Relaxed surfaces of TlTa7O19 (P-6c2)

Miller indices refer to the conventional cell with roughly a = 6.2 Å, c = 19.9 Å. A slab's termination, or an adsorbate's site, needn't be the most stable one. Unless it was free, the lattice is the bulk crystal's, which may come from another functional.

A (0001) slab with H added as an adsorbate (1 H, 76 O, 28 Ta and 4 Tl atoms, net moment 0.1 μB), relaxed in r2SCAN with the first 89 atoms held:
109
Lattice="6.2068 0 0 0 10.7506 0 0 0 35.0147" pbc="T T F"
O 0.659 1.643 5.977
O 1.291 5.304 6.047
O 0.772 9.115 6.103
O 3.307 8.902 7.372
Ta 0.754 1.794 7.673
Ta 1.163 5.323 7.748
O 6.007 3.679 7.79
Ta 1.221 9.157 7.751
O 2.344 0.269 7.906
O 4.582 1.663 7.886
O 2.273 3.082 7.978
O 3.327 5.296 8.001
O 5.616 6.202 8.022
O 1.857 7.213 8.144
Ta 4.243 10.44 8.211
O 0.014 0.026 8.282
Ta 4.128 3.52 8.288
Ta 4.03 7.223 8.276
O 5.398 8.657 8.342
O 0.482 2 10.1
O 4.42 3.702 10.122
O 1.183 4.781 10.13
O 3.76 7.371 10.134
O 1.517 9.278 10.15
O 4.046 10.301 10.058
Tl 0.062 0.038 11.129
Ta 0.084 3.553 11.162
Ta 2.999 8.99 11.306
Tl 3.026 5.33 11.355
O 5.09 4.825 12.286
O 2.511 7.406 12.335
O 4.766 9.372 12.307
O 5.686 2.028 12.41
O 1.592 3.791 12.412
O 2.05 10.261 12.426
O 3.083 5.383 13.942
O 0.013 0.007 14.048
O 3.86 0.499 14.339
Ta 5.328 1.801 14.336
O 3.863 3.146 14.311
Ta 5.083 5.22 14.314
O 0.758 5.829 14.284
O 4.668 7.169 14.25
O 0.756 8.47 14.314
Ta 5.098 9.111 14.322
O 1.589 1.808 14.38
Ta 1.973 3.741 14.42
Ta 2.236 7.171 14.404
Ta 1.982 10.639 14.434
O 3.11 8.972 14.495
O 6.192 3.588 14.556
O 4.816 5.137 16.206
O 2.461 6.995 16.245
O 5.125 9.393 16.22
O 5.564 1.619 16.27
O 2.022 4.018 16.295
O 1.713 10.512 16.309
O 0.006 3.596 18.019
O 3.089 8.963 17.958
Ta 5.34 1.796 18.111
Ta 5.086 5.264 18.081
O 4.693 7.183 18.135
Ta 5.077 9.116 18.095
O 3.861 0.454 18.231
O 3.859 3.095 18.201
Ta 1.995 3.736 18.192
O 0.757 5.874 18.176
Ta 2.225 7.176 18.179
O 0.76 8.521 18.204
Ta 1.979 10.595 18.201
O 1.565 1.793 18.264
O 3.116 5.383 18.466
O 6.186 0.008 18.573
O 5.154 4.886 20.089
O 2.582 7.404 20.105
O 4.696 9.166 20.103
O 5.615 2.031 20.18
O 1.663 3.997 20.208
O 1.986 10.201 20.229
Ta 6.102 3.615 21.209
Tl 6.129 10.705 21.16
Tl 3.166 5.414 21.385
Ta 3.187 8.928 21.353
O 0.656 1.996 22.381
O 4.621 3.903 22.365
O 3.586 7.375 22.415
O 1.317 9.077 22.392
O 4.287 10.156 22.384
O 0.943 4.925 22.457
O 3.112 5.398 24.077
Ta 0.909 1.82 24.191
Ta 1.019 8.91 24.195
O 4.875 1.866 24.329
O 2.329 3.263 24.267
Ta 1.136 5.077 24.255
O 2.473 0.766 24.369
Ta 4.332 3.795 24.51
O 5.419 5.637 24.464
O 5.368 8.447 24.524
O 0.172 10.688 24.496
O 1.464 7.031 24.593
Ta 3.842 7.165 24.707
Ta 4.232 10.672 24.679
O 2.889 9.023 24.758
O 0.16 3.526 25.039
O 3.989 4.081 26.32
O 3.748 6.791 26.402
O 4.343 10.698 26.391
H 3.928 4.966 26.742

A (0001) slab with H added as an adsorbate (1 H, 76 O, 28 Ta and 4 Tl atoms, net moment 0.3 μB), relaxed in r2SCAN with the first 89 atoms held:
109
Lattice="6.2068 0 0 0 10.7506 0 0 0 35.0147" pbc="T T F"
O 0.659 1.643 5.977
O 1.291 5.304 6.047
O 0.772 9.115 6.103
O 3.307 8.902 7.372
Ta 0.754 1.794 7.673
Ta 1.163 5.323 7.748
O 6.007 3.679 7.79
Ta 1.221 9.157 7.751
O 2.344 0.269 7.906
O 4.582 1.663 7.886
O 2.273 3.082 7.978
O 3.327 5.296 8.001
O 5.616 6.202 8.022
O 1.857 7.213 8.144
Ta 4.243 10.44 8.211
O 0.014 0.026 8.282
Ta 4.128 3.52 8.288
Ta 4.03 7.223 8.276
O 5.398 8.657 8.342
O 0.482 2 10.1
O 4.42 3.702 10.122
O 1.183 4.781 10.13
O 3.76 7.371 10.134
O 1.517 9.278 10.15
O 4.046 10.301 10.058
Tl 0.062 0.038 11.129
Ta 0.084 3.553 11.162
Ta 2.999 8.99 11.306
Tl 3.026 5.33 11.355
O 5.09 4.825 12.286
O 2.511 7.406 12.335
O 4.766 9.372 12.307
O 5.686 2.028 12.41
O 1.592 3.791 12.412
O 2.05 10.261 12.426
O 3.083 5.383 13.942
O 0.013 0.007 14.048
O 3.86 0.499 14.339
Ta 5.328 1.801 14.336
O 3.863 3.146 14.311
Ta 5.083 5.22 14.314
O 0.758 5.829 14.284
O 4.668 7.169 14.25
O 0.756 8.47 14.314
Ta 5.098 9.111 14.322
O 1.589 1.808 14.38
Ta 1.973 3.741 14.42
Ta 2.236 7.171 14.404
Ta 1.982 10.639 14.434
O 3.11 8.972 14.495
O 6.192 3.588 14.556
O 4.816 5.137 16.206
O 2.461 6.995 16.245
O 5.125 9.393 16.22
O 5.564 1.619 16.27
O 2.022 4.018 16.295
O 1.713 10.512 16.309
O 0.006 3.596 18.019
O 3.089 8.963 17.958
Ta 5.34 1.796 18.111
Ta 5.086 5.264 18.081
O 4.693 7.183 18.135
Ta 5.077 9.116 18.095
O 3.861 0.454 18.231
O 3.859 3.095 18.201
Ta 1.995 3.736 18.192
O 0.757 5.874 18.176
Ta 2.225 7.176 18.179
O 0.76 8.521 18.204
Ta 1.979 10.595 18.201
O 1.565 1.793 18.264
O 3.116 5.383 18.466
O 6.186 0.008 18.573
O 5.154 4.886 20.089
O 2.582 7.404 20.105
O 4.696 9.166 20.103
O 5.615 2.031 20.18
O 1.663 3.997 20.208
O 1.986 10.201 20.229
Ta 6.102 3.615 21.209
Tl 6.129 10.705 21.16
Tl 3.166 5.414 21.385
Ta 3.187 8.928 21.353
O 0.656 1.996 22.381
O 4.621 3.903 22.365
O 3.586 7.375 22.415
O 1.317 9.077 22.392
O 4.287 10.156 22.384
O 0.943 4.925 22.457
Ta 0.885 1.853 24.207
O 2.273 3.278 24.214
O 3.105 5.393 24.201
Ta 1.027 8.909 24.177
Ta 1.12 5.074 24.265
O 5.404 8.333 24.305
O 4.93 1.834 24.387
O 2.475 0.808 24.495
O 0.188 10.655 24.473
O 5.398 5.68 24.556
O 1.506 7.034 24.623
Ta 3.877 7.159 24.555
O 2.94 9.012 24.581
Ta 4.219 10.706 24.63
Ta 4.303 3.782 24.718
O 0.159 3.55 25.094
O 4.383 10.41 26.328
O 3.896 3.816 26.387
O 3.839 7.284 26.416
H 3.885 8.102 26.932

A (0001) slab (76 O, 28 Ta and 4 Tl atoms), relaxed in r2SCAN with the first 89 atoms held:
108
Lattice="6.2068 0 0 0 10.7506 0 0 0 35.0147" pbc="T T F"
O 0.659 1.643 5.977
O 1.291 5.304 6.047
O 0.772 9.115 6.103
O 3.307 8.902 7.372
Ta 0.754 1.794 7.673
Ta 1.163 5.323 7.748
O 6.007 3.679 7.79
Ta 1.221 9.157 7.751
O 2.344 0.269 7.906
O 4.582 1.663 7.886
O 2.273 3.082 7.978
O 3.327 5.296 8.001
O 5.616 6.202 8.022
O 1.857 7.213 8.144
Ta 4.243 10.44 8.211
O 0.014 0.026 8.282
Ta 4.128 3.52 8.288
Ta 4.03 7.223 8.276
O 5.398 8.657 8.342
O 0.482 2 10.1
O 4.42 3.702 10.122
O 1.183 4.781 10.13
O 3.76 7.371 10.134
O 1.517 9.278 10.15
O 4.046 10.301 10.058
Tl 0.062 0.038 11.129
Ta 0.084 3.553 11.162
Ta 2.999 8.99 11.306
Tl 3.026 5.33 11.355
O 5.09 4.825 12.286
O 2.511 7.406 12.335
O 4.766 9.372 12.307
O 5.686 2.028 12.41
O 1.592 3.791 12.412
O 2.05 10.261 12.426
O 3.083 5.383 13.942
O 0.013 0.007 14.048
O 3.86 0.499 14.339
Ta 5.328 1.801 14.336
O 3.863 3.146 14.311
Ta 5.083 5.22 14.314
O 0.758 5.829 14.284
O 4.668 7.169 14.25
O 0.756 8.47 14.314
Ta 5.098 9.111 14.322
O 1.589 1.808 14.38
Ta 1.973 3.741 14.42
Ta 2.236 7.171 14.404
Ta 1.982 10.639 14.434
O 3.11 8.972 14.495
O 6.192 3.588 14.556
O 4.816 5.137 16.206
O 2.461 6.995 16.245
O 5.125 9.393 16.22
O 5.564 1.619 16.27
O 2.022 4.018 16.295
O 1.713 10.512 16.309
O 0.006 3.596 18.019
O 3.089 8.963 17.958
Ta 5.34 1.796 18.111
Ta 5.086 5.264 18.081
O 4.693 7.183 18.135
Ta 5.077 9.116 18.095
O 3.861 0.454 18.231
O 3.859 3.095 18.201
Ta 1.995 3.736 18.192
O 0.757 5.874 18.176
Ta 2.225 7.176 18.179
O 0.76 8.521 18.204
Ta 1.979 10.595 18.201
O 1.565 1.793 18.264
O 3.116 5.383 18.466
O 6.186 0.008 18.573
O 5.154 4.886 20.089
O 2.582 7.404 20.105
O 4.696 9.166 20.103
O 5.615 2.031 20.18
O 1.663 3.997 20.208
O 1.986 10.201 20.229
Ta 6.102 3.615 21.209
Tl 6.129 10.705 21.16
Tl 3.166 5.414 21.385
Ta 3.187 8.928 21.353
O 0.656 1.996 22.381
O 4.621 3.903 22.365
O 3.586 7.375 22.415
O 1.317 9.077 22.392
O 4.287 10.156 22.384
O 0.943 4.925 22.457
Ta 0.926 1.849 24.239
O 2.294 3.283 24.174
O 3.118 5.403 24.231
Ta 1.023 8.895 24.226
Ta 1.139 5.066 24.303
O 4.96 1.839 24.371
O 2.511 0.827 24.495
O 5.376 8.456 24.537
O 0.223 10.672 24.511
O 5.448 5.644 24.61
O 1.479 7.039 24.629
O 2.903 9.055 24.725
Ta 4.325 3.783 24.765
Ta 3.856 7.171 24.843
Ta 4.264 10.7 24.766
O 0.204 3.527 25.143
O 3.876 3.744 26.413
O 3.762 7.018 26.538
O 4.394 10.68 26.467

A (0001) slab (76 O, 28 Ta and 4 Tl atoms), relaxed in HSE06+D4 with the first 89 atoms held:
108
Lattice="6.2068 0 0 0 10.7506 0 0 0 35.0147" pbc="T T F"
O 0.659 1.643 5.977
O 1.291 5.304 6.047
O 0.772 9.115 6.103
O 3.307 8.902 7.372
Ta 0.754 1.794 7.673
Ta 1.163 5.323 7.748
O 6.007 3.679 7.79
Ta 1.221 9.157 7.751
O 2.344 0.269 7.906
O 4.582 1.663 7.886
O 2.273 3.082 7.978
O 3.327 5.296 8.001
O 5.616 6.202 8.022
O 1.857 7.213 8.144
Ta 4.243 10.44 8.211
O 0.014 0.026 8.282
Ta 4.128 3.52 8.288
Ta 4.03 7.223 8.276
O 5.398 8.657 8.342
O 0.482 2 10.1
O 4.42 3.702 10.122
O 1.183 4.781 10.13
O 3.76 7.371 10.134
O 1.517 9.278 10.15
O 4.046 10.301 10.058
Tl 0.062 0.038 11.129
Ta 0.084 3.553 11.162
Ta 2.999 8.99 11.306
Tl 3.026 5.33 11.355
O 5.09 4.825 12.286
O 2.511 7.406 12.335
O 4.766 9.372 12.307
O 5.686 2.028 12.41
O 1.592 3.791 12.412
O 2.05 10.261 12.426
O 3.083 5.383 13.942
O 0.013 0.007 14.048
O 3.86 0.499 14.339
Ta 5.328 1.801 14.336
O 3.863 3.146 14.311
Ta 5.083 5.22 14.314
O 0.758 5.829 14.284
O 4.668 7.169 14.25
O 0.756 8.47 14.314
Ta 5.098 9.111 14.322
O 1.589 1.808 14.38
Ta 1.973 3.741 14.42
Ta 2.236 7.171 14.404
Ta 1.982 10.639 14.434
O 3.11 8.972 14.495
O 6.192 3.588 14.556
O 4.816 5.137 16.206
O 2.461 6.995 16.245
O 5.125 9.393 16.22
O 5.564 1.619 16.27
O 2.022 4.018 16.295
O 1.713 10.512 16.309
O 0.006 3.596 18.019
O 3.089 8.963 17.958
Ta 5.34 1.796 18.111
Ta 5.086 5.264 18.081
O 4.693 7.183 18.135
Ta 5.077 9.116 18.095
O 3.861 0.454 18.231
O 3.859 3.095 18.201
Ta 1.995 3.736 18.192
O 0.757 5.874 18.176
Ta 2.225 7.176 18.179
O 0.76 8.521 18.204
Ta 1.979 10.595 18.201
O 1.565 1.793 18.264
O 3.116 5.383 18.466
O 6.186 0.008 18.573
O 5.154 4.886 20.089
O 2.582 7.404 20.105
O 4.696 9.166 20.103
O 5.615 2.031 20.18
O 1.663 3.997 20.208
O 1.986 10.201 20.229
Ta 6.102 3.615 21.209
Tl 6.129 10.705 21.16
Tl 3.166 5.414 21.385
Ta 3.187 8.928 21.353
O 0.656 1.996 22.381
O 4.621 3.903 22.365
O 3.586 7.375 22.415
O 1.317 9.077 22.392
O 4.287 10.156 22.384
O 0.943 4.925 22.457
Ta 0.919 1.848 24.231
O 2.284 3.288 24.172
O 3.114 5.4 24.221
Ta 1.025 8.893 24.22
Ta 1.138 5.066 24.294
O 4.961 1.838 24.359
O 2.504 0.833 24.478
O 5.388 8.445 24.518
O 0.217 10.672 24.484
O 5.445 5.639 24.591
O 1.478 7.037 24.602
Ta 4.32 3.784 24.749
O 2.908 9.054 24.694
Ta 4.258 10.709 24.745
Ta 3.867 7.167 24.819
O 0.194 3.528 25.111
O 3.884 3.744 26.393
O 4.393 10.676 26.438
O 3.757 7.026 26.508

A (0001) slab with H added as an adsorbate (1 H, 76 O, 28 Ta and 4 Tl atoms, net moment 1 μB), relaxed in HSE06+D4 with the first 89 atoms held:
109
Lattice="6.2068 0 0 0 10.7506 0 0 0 35.0147" pbc="T T F"
O 0.659 1.643 5.977
O 1.291 5.304 6.047
O 0.772 9.115 6.103
O 3.307 8.902 7.372
Ta 0.754 1.794 7.673
Ta 1.163 5.323 7.748
O 6.007 3.679 7.79
Ta 1.221 9.157 7.751
O 2.344 0.269 7.906
O 4.582 1.663 7.886
O 2.273 3.082 7.978
O 3.327 5.296 8.001
O 5.616 6.202 8.022
O 1.857 7.213 8.144
Ta 4.243 10.44 8.211
O 0.014 0.026 8.282
Ta 4.128 3.52 8.288
Ta 4.03 7.223 8.276
O 5.398 8.657 8.342
O 0.482 2 10.1
O 4.42 3.702 10.122
O 1.183 4.781 10.13
O 3.76 7.371 10.134
O 1.517 9.278 10.15
O 4.046 10.301 10.058
Tl 0.062 0.038 11.129
Ta 0.084 3.553 11.162
Ta 2.999 8.99 11.306
Tl 3.026 5.33 11.355
O 5.09 4.825 12.286
O 2.511 7.406 12.335
O 4.766 9.372 12.307
O 5.686 2.028 12.41
O 1.592 3.791 12.412
O 2.05 10.261 12.426
O 3.083 5.383 13.942
O 0.013 0.007 14.048
O 3.86 0.499 14.339
Ta 5.328 1.801 14.336
O 3.863 3.146 14.311
Ta 5.083 5.22 14.314
O 0.758 5.829 14.284
O 4.668 7.169 14.25
O 0.756 8.47 14.314
Ta 5.098 9.111 14.322
O 1.589 1.808 14.38
Ta 1.973 3.741 14.42
Ta 2.236 7.171 14.404
Ta 1.982 10.639 14.434
O 3.11 8.972 14.495
O 6.192 3.588 14.556
O 4.816 5.137 16.206
O 2.461 6.995 16.245
O 5.125 9.393 16.22
O 5.564 1.619 16.27
O 2.022 4.018 16.295
O 1.713 10.512 16.309
O 0.006 3.596 18.019
O 3.089 8.963 17.958
Ta 5.34 1.796 18.111
Ta 5.086 5.264 18.081
O 4.693 7.183 18.135
Ta 5.077 9.116 18.095
O 3.861 0.454 18.231
O 3.859 3.095 18.201
Ta 1.995 3.736 18.192
O 0.757 5.874 18.176
Ta 2.225 7.176 18.179
O 0.76 8.521 18.204
Ta 1.979 10.595 18.201
O 1.565 1.793 18.264
O 3.116 5.383 18.466
O 6.186 0.008 18.573
O 5.154 4.886 20.089
O 2.582 7.404 20.105
O 4.696 9.166 20.103
O 5.615 2.031 20.18
O 1.663 3.997 20.208
O 1.986 10.201 20.229
Ta 6.102 3.615 21.209
Tl 6.129 10.705 21.16
Tl 3.166 5.414 21.385
Ta 3.187 8.928 21.353
O 0.656 1.996 22.381
O 4.621 3.903 22.365
O 3.586 7.375 22.415
O 1.317 9.077 22.392
O 4.287 10.156 22.384
O 0.943 4.925 22.457
O 3.111 5.394 24.067
Ta 0.909 1.82 24.184
Ta 1.138 5.075 24.246
Ta 1.018 8.902 24.186
O 4.881 1.866 24.314
O 2.323 3.269 24.262
O 2.474 0.776 24.356
O 5.417 5.626 24.445
Ta 4.334 3.795 24.491
O 5.375 8.439 24.506
O 0.175 10.686 24.474
O 1.466 7.028 24.571
Ta 3.847 7.162 24.684
O 2.89 9.022 24.728
Ta 4.229 10.68 24.658
O 0.157 3.525 25.013
O 3.996 4.082 26.296
O 3.748 6.795 26.373
O 4.342 10.7 26.363
H 3.936 4.959 26.725
